Relaxed surfaces of Cd4Se3S (Pmn21)

Miller indices refer to the conventional cell with roughly a = 8.7 Å, b = 7.5 Å, c = 7.1 Å. A slab's termination, or an adsorbate's site, needn't be the most stable one. Unless it was free, the lattice is the bulk crystal's, which may come from another functional.

A (100) slab (16 Cd, 4 S and 12 Se atoms), relaxed in r2SCAN+rVV10 with the first 16 atoms held:
32
Lattice="6.9657 0 0 0 7.3994 0 0 0 29.3858" pbc="T T F"
Cd 6.959 2.437 11.462
Se 2.639 2.459 11.523
Se 6.122 4.94 11.508
Cd 3.476 4.963 11.569
Cd 3.482 1.148 13.652
Se 6.127 1.208 13.652
Cd 0.107 6.142 13.652
S 2.645 6.153 13.652
Cd 3.476 4.963 15.734
Cd 6.959 2.437 15.841
Se 2.639 2.459 15.78
Se 6.122 4.94 15.795
S 6.128 1.246 17.924
Cd 3.59 1.258 17.924
Se 2.645 6.191 17.924
Cd 0 6.251 17.924
Se 2.695 2.321 7.055
Se 6.188 5.082 7.063
Cd 0.3 2.867 7.803
Cd 3.777 4.54 7.75
Cd 3.547 1.286 9.306
Cd 6.904 6.233 9.304
S 6.116 1.268 9.374
Se 2.616 6.197 9.405
Se 2.639 2.437 20.081
Cd 6.928 2.419 20.056
Cd 3.453 4.955 20.148
Se 6.123 4.956 20.066
Cd 3.828 0.759 21.713
Cd 0.391 6.586 21.702
S 2.711 6.051 22.281
Se 6.219 1.385 22.366

A (010) slab (16 Cd, 4 S and 12 Se atoms), relaxed in r2SCAN+rVV10:
32
Lattice="6.9657 0 0 0 8.5442 0 0 0 26.6983" pbc="T T F"
Se 6.229 2.125 6.936
Se 6.229 6.419 6.936
Cd 3.873 2.197 7.842
Cd 3.873 6.347 7.842
Cd 0.013 4.272 8.238
Cd 6.842 0 8.349
Se 2.59 0 8.472
S 2.609 4.272 8.477
S 6.052 0 10.807
Se 6.052 4.272 10.764
Cd 3.4 4.272 10.92
Cd 3.511 0 10.972
Cd 6.864 2.085 12.003
Cd 6.864 6.459 12.003
Se 2.544 2.131 12.179
Se 2.544 6.413 12.179
Se 6.027 2.141 14.52
Se 6.027 6.403 14.52
Cd 3.382 2.187 14.695
Cd 3.382 6.357 14.695
Cd 0.028 4.272 15.726
Cd 6.882 0 15.778
Se 2.569 0 15.934
S 2.569 4.272 15.891
S 6.091 0 18.221
Se 6.073 4.272 18.227
Cd 3.359 4.272 18.349
Cd 3.496 0 18.461
Cd 0.39 2.075 18.856
Cd 0.39 6.469 18.856
Se 2.746 2.147 19.762
Se 2.746 6.397 19.762

A (110) slab (16 Cd, 4 S and 12 Se atoms), relaxed in r2SCAN+rVV10:
32
Lattice="6.9657 0 0 0 11.3028 0 0 0 24.5965" pbc="T T F"
Se 2.666 10.593 7
Se 6.141 7.95 7.514
Cd 0.277 10.247 7.852
Cd 3.727 8.56 8.146
Se 2.665 3.357 8.262
Cd 3.452 0.941 8.894
S 6.042 0.765 9.125
Cd 0.317 2.929 9.119
Cd 0.03 7.247 9.882
S 2.59 7.248 9.964
Cd 3.372 4.813 10.302
Se 6.045 4.82 10.415
Se 2.552 11.298 11.262
Cd 6.848 11.28 11.447
Cd 3.383 8.818 11.79
Se 6.05 8.8 11.851
Se 2.567 4.118 12.746
Cd 6.866 4.1 12.806
Cd 3.365 1.638 13.15
Se 6.035 1.619 13.334
Se 2.562 8.098 14.181
Cd 6.855 8.104 14.295
S 6.073 5.67 14.632
Cd 3.513 5.67 14.715
S 2.559 0.85 15.471
Cd 3.8 9.989 15.477
Cd 6.935 0.673 15.702
Se 6.147 9.561 16.335
Cd 0.245 4.357 16.451
Cd 3.76 2.671 16.745
Se 2.659 4.967 17.083
Se 6.148 2.325 17.597

A (120) slab (32 Cd, 8 S and 24 Se atoms), relaxed in r2SCAN+rVV10:
64
Lattice="6.9657 0 0 0 18.6216 0 0 0 27.3711" pbc="T T F"
S 6.142 16.072 7.127
Se 2.66 0.19 7.288
Se 6.153 4.841 7.816
Cd 3.841 16.586 7.769
Cd 0.299 18.081 7.96
Se 2.673 7.486 8.148
Se 6.166 12.069 8.538
Cd 3.747 5.2 8.645
Cd 0.258 6.944 8.846
Cd 6.815 14.555 9.028
Se 2.554 14.746 9.152
Cd 3.808 12.48 9.379
Cd 3.401 1.062 9.645
Se 6.073 0.979 9.741
Cd 0.044 3.457 9.859
S 2.602 3.453 10.046
Cd 3.539 8.345 10.462
S 6.095 8.334 10.608
Cd 6.886 10.782 10.686
Se 2.581 10.784 10.907
Se 6.056 15.654 11.374
Cd 3.398 15.684 11.505
Se 2.574 18.185 11.71
Cd 6.881 18.141 11.795
Se 6.067 4.416 12.176
Cd 3.411 4.362 12.293
Se 2.579 6.87 12.478
Cd 6.886 6.914 12.581
Se 6.055 11.749 13.033
Cd 3.407 11.803 13.216
Cd 0.018 14.198 13.371
S 2.567 14.208 13.392
Cd 3.501 0.504 14
S 6.05 0.494 13.979
Cd 6.89 2.898 14.156
Se 2.572 2.952 14.338
Cd 3.403 7.788 14.79
Se 6.062 7.831 14.893
Cd 6.894 10.339 15.079
Se 2.584 10.285 15.195
Cd 3.398 15.181 15.576
Se 6.057 15.137 15.662
Cd 6.88 17.639 15.866
Se 2.573 17.669 15.997
Se 6.063 3.917 16.464
Cd 3.403 3.919 16.685
S 2.613 6.367 16.763
Cd 0.056 6.356 16.909
S 6.085 11.249 17.325
Cd 3.527 11.244 17.512
Se 2.59 13.723 17.63
Cd 6.883 13.639 17.726
Cd 0.325 2.221 17.992
Se 6.037 18.577 18.219
Cd 3.332 0.147 18.344
Cd 3.741 7.757 18.525
Cd 0.265 9.501 18.726
Se 2.683 2.632 18.833
Se 6.156 7.215 19.223
Cd 3.782 15.242 19.411
Se 2.67 9.86 19.556
Cd 0.358 16.736 19.602
Se 6.143 14.511 20.083
S 2.659 17.251 20.244

A (100) slab (32 Cd, 8 S and 24 Se atoms), relaxed in r2SCAN+rVV10:
64
Lattice="6.9657 0 0 0 14.7988 0 0 0 31.5754" pbc="T T F"
Se 2.695 9.708 7.088
Se 6.195 12.445 7.081
Cd 3.809 11.892 7.815
Cd 0.326 10.27 7.883
Se 2.71 5.991 9.138
S 6.164 1.361 9.208
Cd 3.492 8.482 9.272
Cd 6.847 13.755 9.256
S 6.083 8.681 9.44
Se 2.574 13.562 9.427
Cd 3.87 0.968 9.89
Cd 0.343 6.547 9.862
Cd 6.931 2.379 11.347
Se 6.096 4.926 11.5
Cd 3.435 5.052 11.452
Se 2.578 9.793 11.456
Se 6.056 12.387 11.452
Se 2.608 2.496 11.555
Cd 6.88 9.891 11.57
Cd 3.4 12.297 11.635
Se 6.07 1.24 13.606
S 2.59 6.135 13.607
Cd 3.408 8.537 13.623
Cd 0.032 13.568 13.613
Cd 3.42 1.165 13.695
Cd 0.046 6.104 13.678
Se 6.06 8.584 13.701
S 2.577 13.56 13.672
Cd 3.413 4.958 15.695
Se 2.574 9.866 15.749
Cd 6.891 2.426 15.816
Se 2.573 2.456 15.822
Se 6.057 4.933 15.826
Se 6.056 12.343 15.753
Cd 3.408 12.373 15.76
Cd 6.896 9.841 15.88
S 6.06 1.238 17.904
Se 2.577 6.215 17.875
Cd 3.529 8.695 17.897
Cd 6.903 13.634 17.881
Cd 3.515 1.231 17.963
Cd 6.891 6.262 17.952
S 6.073 8.664 17.969
Se 2.588 13.559 17.969
Cd 6.883 2.502 19.941
Cd 3.397 4.908 20.005
Se 6.09 12.302 20.02
Se 2.573 2.411 20.123
Se 6.061 5.006 20.119
Cd 6.918 9.746 20.123
Se 2.614 9.873 20.075
Cd 3.448 12.419 20.228
Cd 3.825 8.252 21.714
Cd 0.387 13.831 21.685
Se 6.057 1.236 22.149
S 2.6 6.118 22.135
Cd 3.364 1.043 22.319
Cd 0.01 6.317 22.303
Se 6.193 8.807 22.438
S 2.681 13.438 22.367
Cd 3.809 4.529 23.692
Cd 0.326 2.907 23.761
Se 2.712 2.354 24.494
Se 6.178 5.091 24.487
